Relaxed surfaces of LuMnB2 (Pnma)

Miller indices refer to the conventional cell with roughly a = 5.8 Å, b = 5.2 Å, c = 6.2 Å. A slab's termination, or an adsorbate's site, needn't be the most stable one. Unless it was free, the lattice is the bulk crystal's, which may come from another functional.

A (101) slab (48 B, 24 Lu and 24 Mn atoms), relaxed in r2SCAN with the first 32 atoms held:
96
Lattice="5.1494 0 0 0 17.0102 0 0 0 26.8691" pbc="T T F"
Mn 1.287 0.264 11.853
Mn 1.287 8.769 11.853
Lu 1.287 3.158 11.973
Lu 1.287 11.663 11.973
Lu 3.862 7.304 12.091
Lu 3.862 15.809 12.091
B 2.982 5 12.711
B 4.742 5 12.711
B 2.982 13.505 12.711
B 4.742 13.505 12.711
B 2.992 1.06 13.031
B 4.732 1.06 13.031
B 2.992 9.565 13.031
B 4.732 9.565 13.031
Mn 3.862 3.06 13.455
Mn 1.287 6.24 13.493
Mn 3.862 11.565 13.455
Mn 1.287 14.745 13.493
B 0.408 8.212 13.855
B 2.167 8.212 13.855
B 0.408 16.717 13.855
B 2.167 16.717 13.855
B 0.418 4.308 14.136
B 2.157 4.308 14.136
B 0.418 12.813 14.136
B 2.157 12.813 14.136
Lu 1.287 2 14.828
Lu 1.287 10.506 14.828
Lu 3.862 6.186 14.902
Lu 3.862 14.691 14.902
Mn 3.862 0.602 15.016
Mn 3.862 9.108 15.016
Mn 1.287 4.191 7.687
Lu 1.287 7.255 7.732
Mn 1.287 12.696 7.687
Lu 1.287 15.76 7.732
Lu 3.862 2.715 7.779
Lu 3.862 11.22 7.779
B 3.034 0.389 8.588
B 4.69 0.389 8.588
B 3.034 8.894 8.588
B 4.69 8.894 8.588
B 3.01 4.944 8.774
B 4.715 4.944 8.774
B 3.01 13.449 8.774
B 4.715 13.449 8.774
Mn 1.287 1.603 9.042
Mn 1.287 10.108 9.042
Mn 3.862 6.932 9.243
Mn 3.862 15.437 9.243
B 0.392 3.568 9.607
B 2.183 3.568 9.607
B 0.392 12.073 9.607
B 2.183 12.073 9.607
B 0.432 8.194 9.922
B 2.142 8.194 9.922
B 0.432 16.699 9.922
B 2.142 16.699 9.922
Lu 1.287 5.859 10.546
Lu 1.287 14.364 10.546
Lu 3.862 1.577 10.683
Lu 3.862 10.082 10.683
Mn 3.862 4.454 10.78
Mn 3.862 12.959 10.78
Mn 1.287 4.924 16.095
Mn 1.287 13.429 16.095
Lu 1.287 7.794 16.209
Lu 1.287 16.299 16.209
Lu 3.862 3.464 16.358
Lu 3.862 11.969 16.358
B 2.994 1.145 16.95
B 4.73 1.145 16.95
B 2.994 9.65 16.95
B 4.73 9.65 16.95
B 2.976 5.708 17.294
B 4.748 5.708 17.294
B 2.976 14.213 17.294
B 4.748 14.213 17.294
Mn 1.287 2.352 17.702
Mn 1.287 10.857 17.702
Mn 3.862 7.739 17.828
Mn 3.862 16.244 17.828
B 0.423 4.304 18.145
B 2.152 4.304 18.145
B 0.423 12.81 18.145
B 2.152 12.81 18.145
B 0.45 0.455 18.321
B 2.125 0.455 18.321
B 0.45 8.96 18.321
B 2.125 8.96 18.321
Lu 1.287 6.613 19.128
Lu 1.287 15.118 19.128
Lu 3.862 2.179 19.161
Lu 3.862 10.684 19.161
Mn 3.862 5.186 19.276
Mn 3.862 13.691 19.276

A (100) slab (16 B, 8 Lu and 8 Mn atoms, net moment 2.6 μB), relaxed in r2SCAN:
32
Lattice="5.1494 0 0 0 6.2921 0 0 0 25.988" pbc="T T F"
Mn 1.287 2.171 7.7
B 3.038 3.34 8.124
B 4.686 3.34 8.124
Lu 1.287 5.149 8.521
Lu 3.862 1.058 8.677
B 0.405 2.913 9.583
B 2.17 2.913 9.583
Mn 3.862 4.32 9.788
Mn 1.287 1.142 10.48
B 2.982 6.059 10.74
B 4.742 6.059 10.74
Lu 1.287 4.216 11.512
Lu 3.862 2.1 11.617
B 0.416 0.21 12.287
B 2.159 0.21 12.287
Mn 3.862 5.11 12.619
Mn 1.287 1.964 13.369
B 2.99 3.356 13.701
B 4.734 3.356 13.701
Lu 1.287 5.246 14.371
Lu 3.862 1.07 14.476
B 0.407 2.913 15.248
B 2.167 2.913 15.248
Mn 3.862 4.288 15.508
Mn 1.287 1.174 16.2
B 2.979 6.059 16.405
B 4.745 6.059 16.405
Lu 1.287 4.204 17.311
Lu 3.862 2.003 17.467
B 0.463 0.194 17.864
B 2.111 0.194 17.864
Mn 3.862 5.317 18.288

A (011) slab (48 B, 24 Lu and 24 Mn atoms), relaxed in r2SCAN with the first 32 atoms held:
96
Lattice="8.1306 0 0 0 11.4449 0 0 0 26.5206" pbc="T T F"
Lu 2.452 0.05 11.605
Lu 6.517 2.811 11.605
Lu 2.452 5.772 11.605
Lu 6.517 8.534 11.605
B 8.028 0.747 11.718
B 3.963 2.114 11.718
B 8.028 6.469 11.718
B 3.963 7.837 11.718
Mn 4.184 3.891 13.022
Mn 0.118 4.693 13.022
Mn 4.184 9.613 13.022
Mn 0.118 10.416 13.022
B 6.927 0.747 13.064
B 2.862 2.114 13.064
B 6.927 6.469 13.064
B 2.862 7.837 13.064
B 1.993 3.635 13.42
B 6.058 4.949 13.42
B 1.993 9.357 13.42
B 6.058 10.671 13.42
Mn 4.778 1.082 13.509
Mn 0.713 1.779 13.509
Mn 4.778 6.805 13.509
Mn 0.713 7.501 13.509
B 0.879 3.635 14.781
B 4.944 4.949 14.781
B 0.879 9.357 14.781
B 4.944 10.671 14.781
Lu 6.497 2.941 14.916
Lu 2.432 5.643 14.916
Lu 6.497 8.663 14.916
Lu 2.432 11.366 14.916
Lu 5.686 0.133 7.68
Lu 1.621 2.728 7.68
Lu 5.686 5.855 7.68
Lu 1.621 8.451 7.68
B 3.294 0.679 7.941
B 7.359 2.182 7.941
B 3.294 6.401 7.941
B 7.359 7.905 7.941
B 1.996 0.665 9
B 6.062 2.196 9
B 1.996 6.387 9
B 6.062 7.919 9
Mn 7.432 3.903 9.084
Mn 3.367 4.681 9.084
Mn 7.432 9.625 9.084
Mn 3.367 10.403 9.084
B 5.253 3.694 9.438
B 1.188 4.889 9.438
B 5.253 9.417 9.438
B 1.188 10.612 9.438
Mn 8.068 0.97 9.453
Mn 4.003 1.892 9.453
Mn 8.068 6.692 9.453
Mn 4.003 7.614 9.453
B 4.148 3.646 10.838
B 0.083 4.938 10.838
B 4.148 9.369 10.838
B 0.083 10.66 10.838
Lu 1.618 2.925 10.935
Lu 5.683 5.659 10.935
Lu 1.618 8.647 10.935
Lu 5.683 11.381 10.935
Lu 7.323 0.041 15.574
Lu 3.257 2.82 15.574
Lu 7.323 5.764 15.574
Lu 3.257 8.542 15.574
B 4.76 0.758 15.664
B 0.695 2.103 15.664
B 4.76 6.48 15.664
B 0.695 7.826 15.664
B 3.668 0.819 17.03
B 7.733 2.043 17.03
B 3.668 6.541 17.03
B 7.733 7.765 17.03
Mn 0.888 3.784 17.076
Mn 4.953 4.8 17.076
Mn 0.888 9.506 17.076
Mn 4.953 10.522 17.076
Mn 1.526 1.088 17.422
Mn 5.592 1.773 17.422
Mn 1.526 6.811 17.422
Mn 5.592 7.495 17.422
B 6.902 3.512 17.497
B 2.837 5.071 17.497
B 6.902 9.235 17.497
B 2.837 10.794 17.497
B 5.609 3.464 18.553
B 1.543 5.12 18.553
B 5.609 9.187 18.553
B 1.543 10.842 18.553
Lu 3.195 3.016 18.827
Lu 7.261 5.568 18.827
Lu 3.195 8.738 18.827
Lu 7.261 11.29 18.827
